Relaxed structures: Fm-3m NbN(100) on Fm-3m LiCl(100)

5 cells of NbN(100) on 4 of LiCl(100), with [031] along [011]; the film is strained by +3.2% and +3.2% in the plane and −0.9% along its normal. The learned potential PET-MAD placed the film on the substrate, for up to three pairs of terminations. DFT then relaxed up to 6 Å on each side of the interface, with the rest of the substrate held and the rest of the film rigid, and the same atoms of each slab alone.

The interface (32 Cl, 32 Li, 30 N and 30 Nb atoms), relaxed in r2SCAN+rVV10:
124
Lattice="7.1879 0 0 0 7.1879 0 0 0 46.08" pbc="T T F"
Cl 0.003 3.591 7.133
Cl 3.597 3.591 7.133
Cl 0.003 7.185 7.133
Cl 3.597 7.185 7.133
Li 1.8 1.8 7.309
Li 5.394 1.8 7.309
Li 1.8 5.394 7.309
Li 5.394 5.394 7.309
Li 0.009 0.006 9.674
Li 3.603 0.006 9.674
Cl 1.797 1.794 9.74
Cl 5.391 1.794 9.74
Li 0.009 3.6 9.674
Li 3.603 3.6 9.674
Cl 1.797 5.388 9.74
Cl 5.391 5.388 9.74
Cl 0 0 12.258
Cl 3.594 0 12.258
Li 1.797 1.797 12.258
Li 5.391 1.797 12.258
Cl 0 3.594 12.258
Cl 3.594 3.594 12.258
Li 1.797 5.391 12.258
Li 5.391 5.391 12.258
Li 0 0 14.8
Li 3.594 0 14.8
Cl 1.797 1.797 14.8
Cl 5.391 1.797 14.8
Li 0 3.594 14.8
Li 3.594 3.594 14.8
Cl 1.797 5.391 14.8
Cl 5.391 5.391 14.8
Cl 0 0 17.341
Cl 3.594 0 17.341
Li 1.797 1.797 17.341
Li 5.391 1.797 17.341
Cl 0 3.594 17.341
Cl 3.594 3.594 17.341
Li 1.797 5.391 17.341
Li 5.391 5.391 17.341
Li 0 0 19.882
Li 3.594 0 19.882
Cl 1.797 1.797 19.882
Cl 5.391 1.797 19.882
Li 0 3.594 19.882
Li 3.594 3.594 19.882
Cl 1.797 5.391 19.882
Cl 5.391 5.391 19.882
Li 5.363 5.46 22.28
Cl 0 0.004 22.357
Li 1.825 1.715 22.409
Li 5.35 1.787 22.39
Cl 3.599 3.573 22.363
Li 1.892 5.397 22.442
Cl 7.178 3.624 22.535
Cl 3.634 7.169 22.492
Li 6.981 4.175 24.79
Cl 1.693 1.238 25.125
Cl 2.123 5.014 25.189
Cl 5.133 2.384 25.262
Cl 5.795 6.073 25.356
Li 3.586 6.949 25.566
Li 2.959 3.009 25.759
Li 6.773 0.926 25.863
N 3.721 7.089 27.69
N 6.82 1.359 27.846
N 2.542 2.916 27.763
Nb 1.763 0.903 28.033
N 5.354 4.154 28.022
Nb 2.892 5.013 28.035
N 0.861 5.718 27.96
Nb 5.858 6.331 28.041
Nb 4.707 1.956 28.055
Nb 0.366 3.569 28.146
Nb 3.953 7.152 29.948
Nb 6.577 1.274 30.034
Nb 2.282 2.832 29.989
N 1.689 0.6 30.086
N 4.491 2.197 30.142
Nb 5.244 4.43 30.087
N 3.208 4.987 30.15
Nb 1.05 5.481 30.092
N 0.083 3.416 30.192
N 6.128 6.383 30.19
N 2.516 2.708 32.211
N 3.759 6.97 32.19
Nb 1.824 0.693 32.321
N 6.859 1.455 32.258
Nb 4.651 1.881 32.317
Nb 0.414 3.635 32.317
N 5.268 4.249 32.335
N 0.849 5.837 32.281
Nb 2.865 4.828 32.351
Nb 5.851 6.619 32.354
N 1.652 0.665 34.447
Nb 6.684 1.384 34.447
N 4.528 2.103 34.447
Nb 2.371 2.822 34.447
N 0.215 3.541 34.447
Nb 5.246 4.259 34.447
N 3.09 4.978 34.447
Nb 0.934 5.697 34.447
N 5.965 6.416 34.447
Nb 3.809 7.134 34.447
N 6.694 1.396 36.591
N 2.381 2.834 36.591
N 5.256 4.271 36.591
N 0.943 5.709 36.591
N 3.818 7.147 36.591
Nb 1.664 0.675 36.735
Nb 4.539 2.113 36.735
Nb 0.226 3.55 36.735
Nb 3.101 4.988 36.735
Nb 5.976 6.426 36.735
Nb 6.691 1.391 38.649
Nb 2.379 2.829 38.649
Nb 5.254 4.266 38.649
Nb 0.941 5.704 38.649
Nb 3.816 7.141 38.649
N 1.663 0.674 38.908
N 4.538 2.112 38.908
N 0.226 3.55 38.908
N 3.101 4.987 38.908
N 5.976 6.425 38.908

The strained slab of Fm-3m NbN(100) alone (30 N and 30 Nb atoms), relaxed in r2SCAN+rVV10:
60
Lattice="7.1879 0 0 0 7.1879 0 0 0 25.6" pbc="T T F"
N 3.592 0.005 7.204
N 2.285 2.866 7.155
N 6.58 1.472 7.251
N 5.154 4.344 7.291
N 0.79 5.803 7.324
Nb 1.539 0.844 7.481
Nb 4.458 2.105 7.51
Nb 0.179 3.653 7.528
Nb 2.91 4.926 7.497
Nb 5.697 6.553 7.512
Nb 3.848 0.115 9.43
Nb 2.131 3.037 9.434
N 1.524 0.766 9.487
Nb 6.401 1.39 9.501
Nb 4.983 4.434 9.481
Nb 0.857 5.598 9.506
N 4.301 2.328 9.578
N 7.085 3.558 9.584
N 2.976 5.206 9.587
N 5.938 6.414 9.596
N 2.332 2.827 11.638
N 3.597 7.067 11.626
N 6.681 1.567 11.69
Nb 0.222 3.748 11.748
N 0.672 5.951 11.685
Nb 1.677 0.797 11.776
Nb 4.464 1.989 11.75
N 5.08 4.354 11.751
Nb 2.682 4.945 11.776
Nb 5.698 6.716 11.766
Nb 3.622 0.051 13.87
N 1.465 0.77 13.87
Nb 6.497 1.488 13.87
N 4.34 2.207 13.87
Nb 2.184 2.926 13.87
N 0.028 3.645 13.87
Nb 5.059 4.364 13.87
N 2.903 5.082 13.87
Nb 0.746 5.801 13.87
N 5.778 6.52 13.87
N 3.631 0.063 16.013
N 6.506 1.501 16.013
N 2.194 2.938 16.013
N 5.069 4.376 16.013
N 0.756 5.813 16.013
Nb 1.476 0.779 16.157
Nb 4.351 2.217 16.157
Nb 0.039 3.655 16.157
Nb 2.914 5.092 16.157
Nb 5.789 6.53 16.157
Nb 3.629 0.058 18.072
Nb 6.504 1.495 18.072
Nb 2.192 2.933 18.072
Nb 5.067 4.37 18.072
Nb 0.754 5.808 18.072
N 1.476 0.779 18.331
N 4.351 2.216 18.331
N 0.038 3.654 18.331
N 2.913 5.091 18.331
N 5.789 6.529 18.331
